Relaxed surfaces of Tl2Ti2O5 (Pbam)

Miller indices refer to the conventional cell with roughly a = 6.0 Å, b = 11.7 Å, c = 3.7 Å. A slab's termination, or an adsorbate's site, needn't be the most stable one. Unless it was free, the lattice is the bulk crystal's, which may come from another functional.

A (110) slab (20 O, 8 Ti and 8 Tl atoms), relaxed in r2SCAN with the first 12 atoms held:
36
Lattice="3.7106 0 0 0 13.2986 0 0 0 24.9473" pbc="T T F"
O 1.855 6.702 10.495
Tl 0 11.613 10.898
Ti 1.855 8.326 11.23
O 1.855 0.634 11.609
O 0 8.631 11.56
Tl 0 2.576 12.144
Tl 0 5.958 12.803
O 1.855 7.9 13.339
O 0 13.201 13.387
Ti 1.855 0.208 13.717
Tl 0 10.219 14.049
O 1.855 1.832 14.452
Tl 0 2.967 7.652
O 0 10.496 7.727
O 1.855 5.189 8.06
Tl 0 7.157 8.296
Ti 1.855 10.66 8.326
O 1.855 12.236 9.133
O 0 0.849 9.389
O 1.855 2.792 9.561
Ti 1.855 4.747 9.731
O 1.855 9.501 9.709
Ti 1.855 0.898 9.835
O 0 4.734 10.208
O 0 3.8 14.74
Ti 1.855 7.636 15.113
Ti 1.855 3.787 15.216
O 1.855 12.331 15.238
O 1.855 5.742 15.386
O 0 7.685 15.558
O 1.855 9.596 15.814
Ti 1.855 11.172 16.622
Tl 0 1.377 16.651
O 1.855 3.345 16.887
O 0 11.337 17.22
Tl 0 5.567 17.296

A (101) slab (40 O, 16 Ti and 16 Tl atoms), relaxed in r2SCAN with the first 28 atoms held:
72
Lattice="7.1832 0 0 0 11.7908 0 0 0 27.7491" pbc="T T F"
O 4.308 0 11.492
O 4.846 2.821 11.816
Ti 4.971 10.069 11.892
Tl 1.636 10.444 12.047
O 1.751 7.499 12.116
O 2.315 1.603 12.456
Tl 2.43 4.549 12.525
Ti 6.278 4.174 12.68
O 6.403 8.717 12.756
O 6.941 5.895 13.08
O 0.296 3.074 13.405
Ti 0.421 7.617 13.48
Tl 4.269 7.242 13.635
O 4.384 10.187 13.704
O 4.948 4.292 14.045
Tl 5.063 1.347 14.114
Ti 1.728 1.721 14.269
O 1.853 8.97 14.344
O 2.391 0 14.669
O 2.929 2.821 14.993
Ti 3.054 10.069 15.069
Tl 6.903 10.444 15.224
O 7.017 7.499 15.293
O 0.398 1.603 15.633
Tl 0.513 4.549 15.703
Ti 4.361 4.174 15.857
O 4.486 8.717 15.933
O 5.024 5.895 16.257
Tl 0.511 0.267 6.639
O 5.197 1.206 6.674
O 6.529 10.108 7.652
Tl 4.121 10.853 7.93
Ti 5.198 2.306 7.959
O 6.935 2.6 8.434
Tl 3.525 4.669 8.512
O 1.272 5.104 8.562
Ti 0.3 10.006 9.125
O 1.277 11.464 9.135
O 4.351 1.48 9.274
O 1.431 8.464 9.36
Ti 0.767 3.748 9.522
O 3.542 6.271 10.083
Tl 6.31 6.827 10.058
O 2.329 3.035 10.183
Ti 2.597 7.71 10.52
O 6.358 10.242 10.614
Tl 7.024 1.046 10.818
O 6.842 4.393 10.844
O 3.862 8.972 11.014
Ti 3.629 1.749 11.103
Ti 5.703 7.644 16.646
O 5.47 3.077 16.735
Tl 2.308 6.942 16.932
O 2.49 10.289 16.905
O 2.974 4.347 17.135
Ti 6.736 1.815 17.229
O 7.003 8.93 17.566
O 5.79 0.376 17.666
Tl 3.022 0.931 17.691
Ti 1.383 9.644 18.227
O 0.718 2.569 18.39
O 4.982 7.376 18.476
Ti 1.85 4.111 18.624
O 0.872 5.569 18.614
Tl 5.807 10.565 19.237
O 0.878 10.999 19.188
O 2.397 8.496 19.316
Tl 5.212 4.958 19.82
Ti 4.134 8.202 19.79
O 2.803 4.212 20.098
Tl 1.638 6.163 21.11
O 4.136 7.101 21.075

A (011) slab (30 O, 12 Ti and 12 Tl atoms), relaxed in r2SCAN with the first 22 atoms held:
54
Lattice="6.1505 0 0 0 12.3609 0 0 0 25.7999" pbc="T T F"
Ti 2.301 2.311 10.854
O 1.208 8.604 10.89
Tl 4.15 8.848 10.967
O 3.075 3.953 11.371
Tl 2.001 11.418 11.775
Ti 3.85 5.595 11.888
O 4.942 11.663 11.852
O 2.447 6.644 12.218
O 5.522 6.885 12.294
Ti 0.775 7.934 12.624
O 1.867 1.866 12.659
Tl 5.076 2.111 12.736
O 0 9.576 13.141
Tl 1.074 4.68 13.545
O 4.284 4.925 13.622
Ti 5.376 11.218 13.657
O 0.628 12.267 13.987
O 3.703 0.148 14.063
Ti 2.301 1.197 14.394
O 1.208 7.49 14.429
Tl 4.15 7.734 14.506
O 3.075 2.839 14.91
Tl 3.848 8.989 6.798
O 3.747 6.37 7.362
Tl 1.757 0.552 8.037
O 5.396 0.921 8.376
Tl 5.379 3.102 8.448
Ti 5.065 6.236 8.41
O 5.896 7.872 8.352
O 2.27 9.59 8.448
Ti 0.766 9.223 9.23
O 1.481 3.001 9.343
Tl 1.903 5.411 9.256
O 5.841 10.716 9.37
O 4.351 5.952 10.017
Ti 5.372 0.074 10.052
O 3.726 1.292 10.409
O 0.812 0.752 10.522
Tl 2.041 10.251 15.188
O 5.159 10.471 15.428
Ti 3.777 4.536 15.596
O 5.475 5.784 15.793
Ti 0.748 6.773 16.046
O 2.314 5.615 16.099
O 2.16 0.471 16.227
Tl 4.93 1.336 16.7
O 0.058 8.271 16.959
O 4.273 3.713 17.058
Ti 5.434 10.017 17.135
O 3.769 10.58 17.745
O 0.63 11.013 17.81
Ti 2.343 11.867 17.789
Tl 2.211 3.115 18.432
O 2.673 0.754 18.906

A (011) slab (30 O, 12 Ti and 12 Tl atoms), relaxed in r2SCAN with the first 20 atoms held:
54
Lattice="6.1505 0 0 0 12.3609 0 0 0 25.2425" pbc="T T F"
O 0.628 1.02 10.814
O 3.703 1.262 10.89
Ti 2.301 2.311 11.22
O 1.208 8.604 11.255
Tl 4.15 8.848 11.332
O 3.075 3.953 11.736
Tl 2.001 11.418 12.141
O 4.942 11.663 12.218
Ti 3.85 5.595 12.253
O 2.447 6.644 12.583
O 5.522 6.885 12.659
O 1.867 1.866 13.025
Ti 0.775 7.934 12.989
Tl 5.076 2.111 13.102
O 0 9.576 13.506
Tl 1.074 4.68 13.91
O 4.284 4.925 13.987
Ti 5.376 11.218 14.023
O 3.703 0.148 14.429
O 0.628 12.267 14.353
O 3.461 2.785 6.884
Tl 5.812 2.028 7.076
Tl 4.314 10.196 7.627
O 3.053 5.792 7.957
Tl 2.445 0.643 8.238
Ti 3.325 3.902 8.18
O 5.097 4.471 8.603
O 4.833 0.412 8.68
O 5.77 7.774 8.693
Ti 4.641 6.25 8.776
O 2.296 9.498 8.821
O 2.167 3.124 9.385
Ti 0.768 9.115 9.545
O 5.886 10.611 9.799
Tl 1.327 5.659 10.135
Ti 5.329 0.061 10.411
O 4.136 6.249 10.472
Ti 2.253 1.107 14.832
O 1.061 7.28 14.77
Tl 4.402 7.87 15.108
O 2.811 2.918 15.443
Ti 3.843 4.413 15.697
O 5.242 10.405 15.857
O 5.372 4.031 16.421
O 2.694 5.755 16.55
Ti 1.566 7.278 16.467
O 1.758 0.756 16.563
O 2.022 9.058 16.639
Tl 5.52 0.525 17.005
Ti 0.249 9.627 17.063
O 6.129 7.737 17.286
Tl 1.239 3.333 17.616
Tl 2.737 11.501 18.167
O 0.386 10.744 18.358

A (010) slab (10 O, 4 Ti and 4 Tl atoms), relaxed in r2SCAN with the first 6 atoms held:
18
Lattice="3.7106 0 0 0 6.1505 0 0 0 26.2342" pbc="T T F"
O 1.855 3.075 11.642
Tl 0 1.074 12.989
O 0 4.284 13.245
Ti 1.855 3.85 13.363
O 1.855 2.447 14.463
O 1.855 5.522 14.716
O 0 5.404 7.167
Ti 1.855 5.406 7.748
O 1.855 3.876 8.803
O 1.855 0.551 8.928
Ti 1.855 2.34 9.842
O 0 2.101 10.019
Tl 0 5.029 10.52
Ti 1.855 0.764 15.832
O 0 1.289 16.056
Tl 0 4.082 16.246
O 1.855 6.111 17.474
Tl 0 0.945 18.676

A (210) slab (40 O, 16 Ti and 16 Tl atoms), relaxed in r2SCAN with the first 36 atoms held:
72
Lattice="3.7106 0 0 0 24.3704 0 0 0 28.9874" pbc="T T F"
O 1.855 9.369 11.818
O 1.855 21.799 11.754
O 1.855 6.481 11.922
O 1.855 3.592 12.026
O 1.855 15.533 12.09
O 0 11.105 12.645
Tl 0 23.572 12.71
Ti 1.855 5.01 13.106
Ti 1.855 11.1 13.095
Tl 0 17.634 13.301
O 0 20.689 13.324
O 1.855 12.961 13.41
O 0 5.234 13.496
Tl 0 8.289 13.518
Ti 1.855 14.823 13.725
Ti 1.855 20.912 13.714
Tl 0 2.351 14.109
O 0 14.818 14.174
O 1.855 10.39 14.73
O 1.855 22.33 14.794
O 1.855 19.442 14.898
O 1.855 16.554 15.002
O 1.855 4.124 15.066
O 0 24.066 15.621
Tl 0 12.163 15.686
Ti 1.855 17.972 16.082
Ti 1.855 24.061 16.071
Tl 0 6.225 16.277
O 0 9.28 16.3
O 1.855 1.552 16.386
O 0 18.195 16.472
Tl 0 21.25 16.494
Ti 1.855 3.414 16.701
Ti 1.855 9.503 16.689
Tl 0 15.312 17.085
O 0 3.409 17.15
O 0 19.31 7.201
Tl 0 16.172 7.575
Ti 1.855 19.34 7.832
Tl 0 0.614 8.429
O 1.855 17.816 8.793
O 1.855 20.653 9.019
O 1.855 15.029 9.223
O 1.855 2.654 9.311
O 0 22.492 9.629
Tl 0 4.541 10.002
Ti 1.855 22.457 10.082
O 0 7.862 10.178
Ti 1.855 16.409 10.257
O 1.855 24.353 10.253
O 0 16.773 10.512
Tl 0 19.751 10.663
Ti 1.855 1.865 10.849
Ti 1.855 7.933 10.8
Tl 0 13.569 11.015
O 0 1.735 11.295
O 1.855 23.427 17.69
O 1.855 10.916 17.77
O 1.855 5.259 17.861
O 1.855 8.074 17.964
O 1.855 16.902 17.999
Tl 0 0.688 18.542
O 0 12.758 18.572
Ti 1.855 6.577 19.01
Ti 1.855 12.576 18.959
O 0 6.629 19.642
O 1.855 14.518 19.564
Tl 0 9.808 19.734
Ti 1.855 16.337 19.661
O 0 16.59 20.239
O 1.855 11.84 20.518
Tl 0 13.762 21.393
